Relaxed structures from a DFT study of Pt on Al's site at the 1/2⟨110⟩ edge dislocation in Al (Fm-3m)

They can include metastable forms and reference structures, such as a clean host or a free molecule. Learned potentials proposed many of the starting structures, and made any amorphous part.

The defect in the dipole's cell (Al743Pt), relaxed in PBEsol with the first 504 atoms held:
744
Lattice="44.2214 0 0 0.0733 27.8419 2.4589 0 0 9.8355" pbc="T T T"
Al 5.705 1.381 0.748
Al 17.616 1.38 0.744
Al 8.663 1.494 0.717
Al 11.652 1.538 0.703
Al 14.649 1.497 0.713
Al 29.39 0.795 0.841
Al 26.454 0.918 0.82
Al 23.516 1.069 0.798
Al 44.054 1.094 0.795
Al 2.763 1.239 0.775
Al 20.571 1.227 0.774
Al 29.549 7.71 0.784
Al 32.38 7.662 0.786
Al 35.214 7.672 0.785
Al 38.047 7.735 0.78
Al 26.724 7.805 0.781
Al 40.875 7.838 0.775
Al 23.913 7.932 0.781
Al 43.688 7.966 0.775
Al 2.254 8.104 0.787
Al 21.132 8.079 0.795
Al 18.395 8.247 0.841
Al 4.997 8.258 0.827
Al 7.69 8.405 0.917
Al 15.707 8.394 0.939
Al 10.361 8.413 1.019
Al 13.035 8.398 1.031
Al 7.086 3.719 1.524
Al 16.238 3.718 1.517
Al 10.112 3.793 1.476
Al 13.195 3.79 1.47
Al 33.798 3.027 1.644
Al 27.994 3.139 1.628
Al 30.898 3.052 1.641
Al 36.697 3.073 1.636
Al 39.597 3.172 1.621
Al 25.085 3.265 1.61
Al 42.499 3.298 1.605
Al 1.188 3.435 1.587
Al 22.164 3.411 1.589
Al 4.118 3.578 1.564
Al 19.221 3.568 1.561
Al 30.992 10.008 1.591
Al 28.193 10.083 1.593
Al 25.406 10.202 1.598
Al 0.751 10.38 1.605
Al 22.637 10.352 1.61
Al 3.505 10.539 1.625
Al 19.889 10.521 1.634
Al 25.61 17.272 1.602
Al 22.864 17.443 1.628
Al 20.097 17.596 1.641
Al 6.101 17.719 1.649
Al 17.312 17.719 1.646
Al 8.904 17.8 1.65
Al 11.71 17.828 1.65
Al 14.514 17.8 1.649
Al 6.241 10.697 1.658
Al 17.155 10.689 1.668
Al 8.977 10.79 1.696
Al 11.7 10.8 1.716
Al 14.421 10.78 1.704
Al 11.655 6.036 2.095
Al 8.524 6.027 2.199
Al 14.783 6.018 2.173
Al 5.454 5.922 2.335
Al 17.883 5.912 2.322
Al 32.364 5.342 2.441
Al 29.497 5.393 2.436
Al 35.23 5.352 2.439
Al 38.097 5.42 2.431
Al 26.625 5.492 2.425
Al 40.967 5.527 2.42
Al 23.745 5.62 2.411
Al 43.842 5.652 2.407
Al 2.512 5.784 2.388
Al 20.845 5.761 2.386
Al 26.855 12.482 2.41
Al 24.095 12.63 2.425
Al 21.346 12.799 2.448
Al 24.37 19.717 2.442
Al 22.008 26.727 2.445
Al 4.394 26.88 2.424
Al 19.069 26.879 2.423
Al 7.321 27.003 2.404
Al 16.133 27.007 2.401
Al 4.802 12.976 2.467
Al 18.598 12.964 2.473
Al 7.563 13.094 2.491
Al 10.326 13.146 2.512
Al 13.083 13.143 2.515
Al 15.841 13.085 2.497
Al 21.592 19.866 2.459
Al 18.784 19.995 2.46
Al 7.463 20.091 2.46
Al 10.297 20.148 2.455
Al 13.13 20.15 2.454
Al 15.961 20.096 2.456
Al 27.911 26.417 2.5
Al 24.955 26.569 2.469
Al 22.045 1.147 3.245
Al 1.297 1.166 3.244
Al 4.233 1.311 3.221
Al 19.095 1.305 3.219
Al 7.181 1.444 3.191
Al 16.135 1.446 3.186
Al 10.153 1.526 3.166
Al 13.155 1.528 3.164
Al 30.964 7.679 3.245
Al 33.797 7.66 3.245
Al 36.631 7.697 3.241
Al 28.135 7.753 3.241
Al 39.463 7.782 3.236
Al 25.316 7.866 3.239
Al 42.284 7.9 3.233
Al 0.865 8.034 3.237
Al 22.517 8.003 3.244
Al 25.527 14.91 3.235
Al 30.859 0.752 3.307
Al 27.922 0.852 3.29
Al 24.986 0.992 3.268
Al 3.632 8.179 3.261
Al 19.757 8.16 3.271
Al 6.349 8.34 3.325
Al 17.047 8.333 3.343
Al 22.78 15.08 3.26
Al 20.027 15.244 3.281
Al 6.145 15.385 3.292
Al 17.263 15.379 3.293
Al 8.927 15.467 3.3
Al 11.709 15.494 3.305
Al 14.488 15.464 3.302
Al 26.151 21.96 3.344
Al 23.22 22.108 3.301
Al 20.329 22.245 3.282
Al 5.983 22.359 3.272
Al 8.851 22.444 3.263
Al 14.583 22.448 3.261
Al 17.453 22.364 3.269
Al 11.717 22.477 3.258
Al 9.027 8.428 3.433
Al 11.697 8.394 3.499
Al 14.37 8.41 3.452
Al 11.652 3.796 3.923
Al 2.65 3.506 4.036
Al 20.697 3.488 4.035
Al 17.735 3.647 4
Al 5.596 3.651 4.005
Al 8.59 3.769 3.958
Al 14.726 3.768 3.95
Al 32.348 3.03 4.102
Al 35.247 3.042 4.1
Al 29.447 3.089 4.094
Al 38.147 3.118 4.088
Al 26.541 3.199 4.078
Al 41.047 3.233 4.072
Al 23.627 3.337 4.059
Al 43.952 3.366 4.055
Al 29.592 10.04 4.051
Al 26.798 10.138 4.054
Al 24.019 10.274 4.062
Al 21.261 10.434 4.079
Al 2.13 10.458 4.072
Al 4.874 10.62 4.099
Al 18.521 10.609 4.109
Al 15.787 10.747 4.146
Al 7.609 10.757 4.136
Al 24.239 17.359 4.075
Al 21.483 17.522 4.095
Al 18.706 17.662 4.103
Al 7.502 17.765 4.108
Al 10.307 17.821 4.109
Al 13.113 17.821 4.108
Al 15.914 17.766 4.107
Al 24.828 24.307 4.126
Al 21.895 24.46 4.102
Al 4.472 24.598 4.084
Al 18.979 24.6 4.082
Al 7.372 24.71 4.068
Al 16.072 24.715 4.065
Al 10.271 24.779 4.057
Al 13.17 24.782 4.056
Al 10.341 10.801 4.169
Al 13.059 10.794 4.173
Al 10.096 6.039 4.586
Al 13.213 6.032 4.57
Al 6.968 5.985 4.738
Al 16.353 5.978 4.715
Al 19.376 5.836 4.822
Al 3.973 5.853 4.828
Al 11.724 27.094 4.846
Al 33.797 5.339 4.899
Al 28.062 5.438 4.89
Al 30.931 5.361 4.898
Al 36.663 5.38 4.894
Al 39.532 5.47 4.885
Al 25.187 5.554 4.878
Al 42.403 5.588 4.873
Al 1.063 5.718 4.858
Al 22.299 5.689 4.859
Al 28.239 12.423 4.863
Al 25.473 12.552 4.875
Al 22.72 12.714 4.894
Al 3.424 12.899 4.914
Al 19.973 12.884 4.919
Al 6.181 13.042 4.938
Al 17.221 13.032 4.944
Al 25.742 19.634 4.881
Al 22.986 19.793 4.912
Al 20.191 19.933 4.919
Al 6.047 20.046 4.921
Al 17.374 20.05 4.917
Al 8.88 20.126 4.916
Al 14.546 20.129 4.914
Al 11.713 20.156 4.913
Al 26.432 26.49 4.943
Al 23.481 26.648 4.915
Al 2.931 26.811 4.892
Al 20.538 26.804 4.893
Al 5.857 26.946 4.872
Al 17.601 26.947 4.871
Al 8.787 27.05 4.854
Al 14.664 27.054 4.852
Al 8.945 13.128 4.961
Al 14.462 13.121 4.967
Al 11.705 13.151 4.976
Al 8.663 1.494 5.635
Al 11.652 1.538 5.621
Al 14.649 1.497 5.631
Al 26.454 0.919 5.738
Al 23.516 1.069 5.716
Al 44.054 1.094 5.713
Al 2.763 1.239 5.692
Al 20.571 1.227 5.692
Al 5.705 1.381 5.666
Al 17.616 1.38 5.662
Al 29.549 7.71 5.702
Al 32.38 7.662 5.704
Al 35.214 7.672 5.702
Al 38.047 7.735 5.698
Al 26.724 7.805 5.698
Al 40.875 7.838 5.693
Al 23.913 7.932 5.698
Al 43.688 7.966 5.693
Al 2.254 8.104 5.704
Al 21.132 8.079 5.712
Al 4.997 8.258 5.745
Al 26.903 14.833 5.681
Al 24.154 14.994 5.707
Al 21.405 15.164 5.73
Al 4.758 15.325 5.746
Al 18.647 15.317 5.747
Al 21.772 22.178 5.749
Al 18.89 22.308 5.734
Al 7.418 22.407 5.726
Al 16.018 22.412 5.723
Al 10.284 22.468 5.719
Al 13.15 22.47 5.718
Al 29.39 0.795 5.759
Al 18.395 8.247 5.759
Al 7.69 8.405 5.835
Al 7.536 15.433 5.756
Al 15.876 15.428 5.757
Al 10.318 15.488 5.762
Al 13.099 15.486 5.763
Al 24.678 22.036 5.776
Al 10.361 8.413 5.937
Al 13.035 8.397 5.948
Al 15.707 8.394 5.856
Al 7.086 3.719 6.442
Al 16.238 3.718 6.435
Al 10.112 3.792 6.393
Al 13.195 3.789 6.388
Al 27.994 3.139 6.546
Al 39.597 3.172 6.539
Al 25.085 3.265 6.528
Al 42.499 3.298 6.522
Al 1.188 3.435 6.505
Al 22.164 3.411 6.507
Al 4.118 3.578 6.481
Al 19.221 3.568 6.479
Al 30.992 10.008 6.509
Al 28.193 10.083 6.511
Al 25.406 10.202 6.516
Al 0.751 10.38 6.522
Al 22.637 10.352 6.528
Al 3.505 10.539 6.543
Al 25.61 17.272 6.52
Al 22.864 17.443 6.545
Al 20.435 24.532 6.55
Al 5.922 24.658 6.534
Al 17.525 24.662 6.532
Al 8.822 24.752 6.52
Al 11.72 24.79 6.514
Al 14.621 24.756 6.518
Al 33.798 3.027 6.561
Al 30.898 3.052 6.558
Al 36.697 3.073 6.554
Al 19.889 10.521 6.552
Al 6.241 10.697 6.576
Al 17.155 10.689 6.586
Al 8.977 10.79 6.614
Al 11.7 10.8 6.634
Al 14.421 10.78 6.622
Al 20.097 17.596 6.559
Al 6.101 17.719 6.567
Al 17.312 17.719 6.564
Al 8.904 17.8 6.567
Al 11.71 17.828 6.567
Al 14.514 17.8 6.566
Al 26.307 24.227 6.601
Al 23.359 24.385 6.572
Al 11.655 6.036 7.013
Al 8.525 6.027 7.116
Al 14.782 6.018 7.09
Al 17.883 5.912 7.24
Al 38.097 5.42 7.349
Al 26.625 5.492 7.343
Al 40.967 5.527 7.338
Al 23.745 5.62 7.328
Al 43.842 5.652 7.325
Al 2.512 5.784 7.306
Al 20.845 5.761 7.304
Al 5.454 5.922 7.253
Al 26.855 12.481 7.327
Al 24.095 12.63 7.343
Al 4.394 26.88 7.342
Al 19.069 26.879 7.341
Al 7.321 27.003 7.321
Al 16.133 27.007 7.319
Al 10.255 27.081 7.307
Al 13.195 27.084 7.307
Al 32.364 5.342 7.358
Al 29.497 5.393 7.354
Al 35.23 5.352 7.356
Al 21.346 12.799 7.365
Al 4.802 12.976 7.385
Al 18.598 12.964 7.391
Al 7.563 13.094 7.408
Al 10.326 13.146 7.43
Al 13.083 13.143 7.433
Al 15.841 13.085 7.415
Al 24.37 19.717 7.36
Al 21.592 19.866 7.376
Al 18.784 19.995 7.377
Al 7.463 20.091 7.377
Al 10.297 20.148 7.373
Al 13.13 20.15 7.372
Al 15.961 20.096 7.374
Al 27.911 26.417 7.418
Al 24.955 26.569 7.387
Al 22.008 26.727 7.363
Al 4.233 1.311 8.139
Al 19.095 1.305 8.136
Al 7.181 1.444 8.108
Al 16.135 1.446 8.104
Al 10.153 1.526 8.083
Al 13.154 1.528 8.081
Al 30.859 0.752 8.224
Al 27.922 0.852 8.207
Al 24.986 0.992 8.185
Al 22.045 1.147 8.163
Al 1.297 1.166 8.161
Al 30.964 7.68 8.162
Al 33.797 7.66 8.162
Al 36.631 7.697 8.159
Al 28.135 7.753 8.158
Al 39.463 7.782 8.153
Al 25.316 7.866 8.156
Al 42.284 7.9 8.15
Al 0.865 8.034 8.155
Al 22.518 8.003 8.161
Al 3.632 8.179 8.178
Al 19.757 8.159 8.188
Al 6.349 8.34 8.242
Al 25.527 14.91 8.153
Al 22.78 15.08 8.178
Al 20.027 15.244 8.198
Al 6.145 15.385 8.21
Al 17.263 15.379 8.211
Al 8.927 15.467 8.218
Al 11.709 15.494 8.223
Al 14.488 15.464 8.22
Al 23.22 22.108 8.219
Al 20.329 22.245 8.2
Al 5.983 22.359 8.19
Al 8.851 22.444 8.18
Al 14.583 22.448 8.178
Al 17.453 22.364 8.187
Al 11.717 22.477 8.176
Al 17.047 8.334 8.26
Al 26.151 21.96 8.262
Al 9.026 8.428 8.35
Al 11.697 8.394 8.416
Al 14.37 8.41 8.369
Al 11.652 3.796 8.841
Al 17.735 3.647 8.917
Al 5.597 3.651 8.922
Al 8.59 3.769 8.875
Al 14.726 3.768 8.867
Al 32.348 3.03 9.02
Al 35.247 3.042 9.017
Al 29.447 3.089 9.011
Al 38.147 3.118 9.005
Al 26.541 3.199 8.996
Al 41.047 3.233 8.989
Al 23.627 3.337 8.976
Al 43.952 3.366 8.972
Al 2.649 3.506 8.953
Al 20.697 3.488 8.953
Al 29.592 10.04 8.968
Al 26.798 10.138 8.971
Al 24.019 10.274 8.979
Al 21.261 10.434 8.996
Al 2.13 10.458 8.99
Al 4.874 10.62 9.017
Al 18.522 10.609 9.026
Al 24.239 17.359 8.993
Al 21.483 17.522 9.012
Al 18.706 17.662 9.021
Al 7.502 17.765 9.025
Al 10.307 17.821 9.026
Al 13.113 17.821 9.025
Al 15.914 17.766 9.024
Al 24.828 24.307 9.044
Al 21.895 24.46 9.019
Al 4.472 24.598 9.001
Al 18.979 24.6 8.999
Al 7.372 24.71 8.985
Al 16.072 24.715 8.983
Al 10.271 24.779 8.975
Al 13.17 24.782 8.974
Al 15.787 10.747 9.063
Al 7.609 10.757 9.053
Al 10.341 10.801 9.086
Al 13.059 10.794 9.09
Al 10.095 6.039 9.503
Al 13.213 6.032 9.488
Al 16.352 5.978 9.631
Al 19.376 5.836 9.739
Al 3.973 5.853 9.745
Al 6.968 5.985 9.654
Al 33.797 5.339 9.816
Al 28.062 5.438 9.807
Al 30.931 5.361 9.815
Al 36.663 5.38 9.811
Al 39.532 5.47 9.802
Al 25.187 5.554 9.795
Al 42.403 5.588 9.79
Al 1.063 5.718 9.775
Al 22.299 5.689 9.777
Al 28.239 12.423 9.78
Al 25.473 12.552 9.792
Al 22.72 12.714 9.812
Al 3.424 12.899 9.832
Al 19.973 12.884 9.837
Al 25.742 19.634 9.798
Al 22.986 19.793 9.829
Al 20.191 19.933 9.836
Al 6.047 20.046 9.838
Al 17.374 20.05 9.834
Al 8.88 20.126 9.833
Al 14.546 20.129 9.831
Al 11.713 20.156 9.83
Al 23.481 26.648 9.833
Al 2.931 26.811 9.81
Al 20.538 26.804 9.81
Al 5.857 26.946 9.79
Al 17.601 26.948 9.788
Al 8.787 27.05 9.771
Al 11.724 27.094 9.764
Al 14.664 27.054 9.77
Al 6.181 13.042 9.855
Al 17.221 13.032 9.861
Al 8.945 13.128 9.878
Al 14.462 13.122 9.884
Al 11.705 13.151 9.893
Al 26.432 26.49 9.86
Al 26.903 14.833 10.599
Al 24.154 14.994 10.624
Al 21.405 15.164 10.648
Al 7.418 22.407 10.643
Al 16.018 22.412 10.64
Al 10.284 22.468 10.636
Al 13.15 22.47 10.635
Al 4.758 15.325 10.664
Al 18.647 15.317 10.664
Al 7.536 15.433 10.673
Al 15.876 15.428 10.674
Al 10.318 15.488 10.68
Al 13.099 15.486 10.681
Al 24.677 22.036 10.693
Al 21.772 22.178 10.667
Al 18.89 22.308 10.651
Al 17.525 24.662 11.449
Al 8.822 24.751 11.437
Al 11.72 24.79 11.431
Al 14.621 24.756 11.435
Al 26.307 24.227 11.519
Al 23.359 24.385 11.489
Al 20.435 24.532 11.468
Al 5.922 24.658 11.452
Al 10.255 27.081 12.225
Al 13.195 27.084 12.224
Al 35.272 0.735 0.848
Al 38.197 0.823 0.832
Al 41.122 0.945 0.812
Al 32.332 0.727 0.852
Al 31.09 17.034 1.534
Al 33.826 17.041 1.537
Al 33.796 9.99 1.59
Al 36.603 10.023 1.591
Al 39.404 10.108 1.592
Al 42.196 10.236 1.594
Al 28.35 17.112 1.568
Al 36.53 17.053 1.558
Al 39.256 17.15 1.589
Al 41.979 17.313 1.628
Al 0.526 17.458 1.635
Al 3.304 17.6 1.646
Al 32.485 19.422 2.206
Al 35.206 19.455 2.23
Pt 37.832 19.3 2.333
Al 29.801 19.411 2.295
Al 32.406 12.329 2.393
Al 35.189 12.333 2.399
Al 29.627 12.378 2.399
Al 37.968 12.408 2.405
Al 40.741 12.508 2.416
Al 43.511 12.656 2.425
Al 2.047 12.82 2.445
Al 27.107 19.547 2.392
Al 40.45 19.592 2.424
Al 1.467 26.74 2.442
Al 43.238 19.736 2.455
Al 1.812 19.868 2.465
Al 4.632 19.992 2.464
Al 30.879 26.311 2.526
Al 33.881 26.271 2.533
Al 36.868 26.308 2.517
Al 39.802 26.432 2.483
Al 42.757 26.594 2.463
Al 31.043 14.692 3.189
Al 33.799 14.669 3.182
Al 36.56 14.717 3.199
Al 28.282 14.771 3.21
Al 39.319 14.811 3.224
Al 42.081 14.93 3.245
Al 33.804 0.719 3.312
Al 36.736 0.771 3.302
Al 39.661 0.88 3.279
Al 42.587 1.019 3.261
Al 0.611 15.101 3.265
Al 3.373 15.256 3.281
Al 41.525 21.971 3.313
Al 0.23 22.116 3.296
Al 3.11 22.243 3.282
Al 38.531 21.724 3.374
Al 29.182 21.824 3.459
Al 32.302 21.784 3.59
Al 35.322 21.821 3.627
Al 32.394 9.992 4.049
Al 35.198 9.999 4.049
Al 38.004 10.059 4.048
Al 32.444 17.024 3.988
Al 35.15 17.013 4.004
Al 29.717 17.061 4.009
Al 37.891 17.091 4.018
Al 26.979 17.187 4.045
Al 40.805 10.167 4.051
Al 43.587 10.306 4.057
Al 40.649 17.189 4.074
Al 43.375 17.38 4.091
Al 1.915 17.533 4.101
Al 4.701 17.664 4.107
Al 39.908 24.154 4.132
Al 42.868 24.321 4.118
Al 1.567 24.467 4.099
Al 30.803 24.044 4.212
Al 33.841 24.046 4.246
Al 36.952 24.019 4.179
Al 27.791 24.151 4.164
Al 33.83 19.429 4.647
Al 31.14 19.405 4.703
Al 36.501 19.437 4.658
Al 39.157 19.441 4.84
Al 28.455 19.464 4.807
Al 31.016 12.346 4.855
Al 33.796 12.326 4.853
Al 36.578 12.355 4.858
Al 39.358 12.444 4.866
Al 42.129 12.58 4.879
Al 0.668 12.738 4.894
Al 41.851 19.649 4.894
Al 0.413 19.804 4.924
Al 3.22 19.933 4.923
Al 41.278 26.508 4.924
Al 44.22 26.664 4.91
Al 32.362 26.295 5.001
Al 35.382 26.283 4.988
Al 29.388 26.358 4.975
Al 38.337 26.373 4.96
Al 32.419 14.671 5.641
Al 41.125 0.949 5.729
Al 29.66 14.721 5.657
Al 35.179 14.676 5.65
Al 37.94 14.729 5.675
Al 40.701 14.854 5.699
Al 43.455 15.018 5.717
Al 1.991 15.18 5.733
Al 1.674 22.181 5.747
Al 4.547 22.304 5.735
Al 32.331 0.725 5.769
Al 35.271 0.735 5.767
Al 38.198 0.818 5.751
Al 27.646 21.884 5.848
Al 40.041 21.881 5.786
Al 42.993 22.038 5.752
Al 30.757 21.792 6.001
Al 37.012 21.78 5.952
Al 33.835 21.777 6.096
Al 33.799 17.015 6.448
Al 36.526 17.051 6.442
Al 33.796 9.989 6.507
Al 36.603 10.024 6.507
Al 39.405 10.11 6.508
Al 42.198 10.233 6.512
Al 31.082 17.032 6.455
Al 28.345 17.111 6.485
Al 39.261 17.133 6.496
Al 41.999 17.299 6.544
Al 0.53 17.457 6.557
Al 3.308 17.6 6.562
Al 29.293 24.083 6.644
Al 38.438 24.095 6.621
Al 41.396 24.245 6.576
Al 0.111 24.395 6.565
Al 3.02 24.535 6.55
Al 32.332 24.028 6.705
Al 35.416 24.005 6.666
Al 32.466 19.415 7.13
Al 35.141 19.402 7.118
Al 29.79 19.412 7.214
Al 37.81 19.414 7.249
Al 32.406 12.329 7.312
Al 35.187 12.33 7.315
Al 29.629 12.379 7.318
Al 37.969 12.393 7.324
Al 40.745 12.504 7.333
Al 43.509 12.661 7.345
Al 27.104 19.546 7.31
Al 2.045 12.82 7.363
Al 40.5 19.579 7.356
Al 43.248 19.731 7.376
Al 1.819 19.868 7.382
Al 4.632 19.992 7.382
Al 36.861 26.315 7.439
Al 39.813 26.443 7.401
Al 42.753 26.591 7.373
Al 1.465 26.739 7.358
Al 30.875 26.311 7.452
Al 33.881 26.271 7.456
Al 31.039 14.692 8.107
Al 33.796 14.664 8.098
Al 36.557 14.691 8.12
Al 28.28 14.77 8.127
Al 39.326 14.781 8.149
Al 33.798 0.72 8.229
Al 36.735 0.773 8.221
Al 39.662 0.881 8.199
Al 42.589 1.021 8.18
Al 42.077 14.945 8.166
Al 0.61 15.105 8.185
Al 3.373 15.256 8.198
Al 41.561 21.986 8.217
Al 0.235 22.116 8.209
Al 3.113 22.244 8.201
Al 38.566 21.825 8.339
Al 29.18 21.827 8.373
Al 35.471 21.741 8.505
Al 32.328 21.773 8.534
Al 32.454 17.024 8.911
Al 35.168 17.002 8.918
Al 29.717 17.06 8.927
Al 37.897 17.05 8.916
Al 32.393 9.992 8.967
Al 35.2 10.002 8.967
Al 38.005 10.061 8.966
Al 40.803 10.17 8.969
Al 43.588 10.306 8.975
Al 26.98 17.185 8.964
Al 40.61 17.231 8.997
Al 43.357 17.388 9.016
Al 1.914 17.531 9.018
Al 4.701 17.664 9.025
Al 42.875 24.332 9.028
Al 1.569 24.468 9.017
Al 30.803 24.037 9.132
Al 36.937 24.034 9.114
Al 27.791 24.152 9.081
Al 39.928 24.178 9.054
Al 33.901 24.001 9.154
Al 36.479 19.329 9.644
Al 31.139 19.403 9.62
Al 33.826 19.419 9.583
Al 28.455 19.464 9.725
Al 31.017 12.349 9.774
Al 33.796 12.325 9.772
Al 36.58 12.358 9.778
Al 39.354 12.445 9.789
Al 42.128 12.582 9.796
Al 0.667 12.741 9.812
Al 39.112 19.52 9.815
Al 41.838 19.672 9.834
Al 0.409 19.801 9.837
Al 3.219 19.932 9.842
Al 41.286 26.517 9.849
Al 44.223 26.668 9.826
Al 32.378 26.277 9.91
Al 35.376 26.286 9.911
Al 29.389 26.356 9.894
Al 38.338 26.368 9.884
Al 29.661 14.722 10.575
Al 32.422 14.679 10.56
Al 35.174 14.667 10.567
Al 37.939 14.758 10.599
Al 40.704 14.852 10.613
Al 43.454 15.025 10.634
Al 1.992 15.18 10.651
Al 40.135 21.93 10.697
Al 43.019 22.056 10.675
Al 1.675 22.179 10.665
Al 4.548 22.303 10.654
Al 27.646 21.885 10.764
Al 37.039 21.683 10.893
Al 30.745 21.79 10.915
Al 33.892 21.769 10.991
Al 38.427 24.036 11.54
Al 41.41 24.26 11.509
Al 0.111 24.399 11.483
Al 3.021 24.534 11.468
Al 32.338 24.018 11.601
Al 35.436 23.999 11.597
Al 29.289 24.085 11.565
